Relaxed crystal structures

Ba2GeTe4 (P21/m), relaxed in r2SCAN:
{"group": "P2_1/m", "cell": {"a": 7.751, "b": 7.698, "c": 9.603, "beta": 108.25}, "sites": [["Ba", "2e", 0.7615, 0.25, 0.5664], ["Ba", "2e", 0.732, 0.25, 0.0574], ["Ge", "2e", 0.2821, 0.25, 0.2006], ["Te", "2e", 0.0963, 0.25, 0.3836], ["Te", "2e", 0.1094, 0.25, 0.922], ["Te", "4f", 0.503, 0.9909, 0.261]]}

CsBaP (P4/nmm), relaxed in r2SCAN:
{"group": "P4/nmm", "origin": 2, "cell": {"a": 5.623, "c": 8.171}, "sites": [["Ba", "2a", 0.75, 0.25, 0], ["Cs", "2c", 0.25, 0.25, 0.6155], ["P", "2c", 0.25, 0.25, 0.1908]]}

Ba4GeTe2 (I-42d), relaxed in r2SCAN:
{"group": "I-42d", "cell": {"a": 10.304, "c": 10.581}, "sites": [["Ge", "4a", 0, 0, 0], ["Te", "8d", 0.3835, 0.25, 0.125], ["Ba", "16e", 0.0662, 0.3115, 0.955]]}

Cs5GeP3 (P-62m), relaxed in r2SCAN:
{"group": "P-62m", "cell": {"a": 9.178, "c": 5.498}, "sites": [["Ge", "1a", 0, 0, 0], ["P", "3f", 0.247, 0, 0], ["Cs", "3g", 0.7159, 0, 0.5], ["Cs", "2c", "1/3", "2/3", 0]]}

Ba3GeTe (Pnma), relaxed in r2SCAN:
{"group": "Pbnm", "cell": {"a": 12.502, "b": 13.461, "c": 4.963}, "sites": [["Ge", "4c", 0.3029, 1.0002, 0.25], ["Te", "4c", 0.498, 0.3019, 0.25], ["Ba", "4c", 0.8645, 0.036, 0.25], ["Ba", "4c", 0.5483, 0.8985, 0.25], ["Ba", "4c", 0.2034, 0.2376, 0.25]]}

Ba3GeTe (Pnma), relaxed in r2SCAN:
{"group": "Pbnm", "cell": {"a": 13.194, "b": 13.401, "c": 4.809}, "sites": [["Te", "4c", 0.3143, 0.9907, 0.25], ["Ge", "4c", 0.5104, 0.3083, 0.25], ["Ba", "4c", 0.8821, 0.0566, 0.25], ["Ba", "4c", 0.5477, 0.8677, 0.25], ["Ba", "4c", 0.1838, 0.2198, 0.25]]}

Ba3Ge4Te (I4/mcm), relaxed in r2SCAN:
{"group": "I4/mcm", "cell": {"a": 9.052, "c": 13.22}, "sites": [["Ba", "4a", 0, 0, 0.25], ["Ba", "8h", 0.168, 0.668, 0], ["Te", "4c", 0, 0, 0], ["Ge", "16l", 0.1034, 0.6034, 0.3148]]}

Ba4GeTe2 (Cc), relaxed in r2SCAN:
{"group": "Cc", "cell": {"a": 10.348, "b": 14.768, "c": 8.941, "beta": 124.69}, "sites": [["Ba", "4a", 0, 0.0002, 0], ["Ba", "4a", 0.0351, 0.4342, 0.8493], ["Ba", "4a", 0.102, 0.2442, 0.2226], ["Ba", "4a", 0.3107, 0.1635, 0.8457], ["Ge", "4a", 0.2939, 0.0643, 0.4809], ["Te", "4a", 0.238, 0.3733, 0.6096], ["Te", "4a", 0.4236, 0.3116, 0.2221]]}

Ba4GeTe2 (Cmcm), relaxed in r2SCAN:
{"group": "Cmcm", "cell": {"a": 4.799, "b": 16.52, "c": 16.095}, "sites": [["Ge", "4c", 0, 0.3776, 0.25], ["Te", "8f", 0, 0.1338, 0.0705], ["Ba", "4c", 0, 0.0141, 0.25], ["Ba", "4b", 0, 0.5, 0], ["Ba", "8f", 0, 0.2148, 0.6285]]}
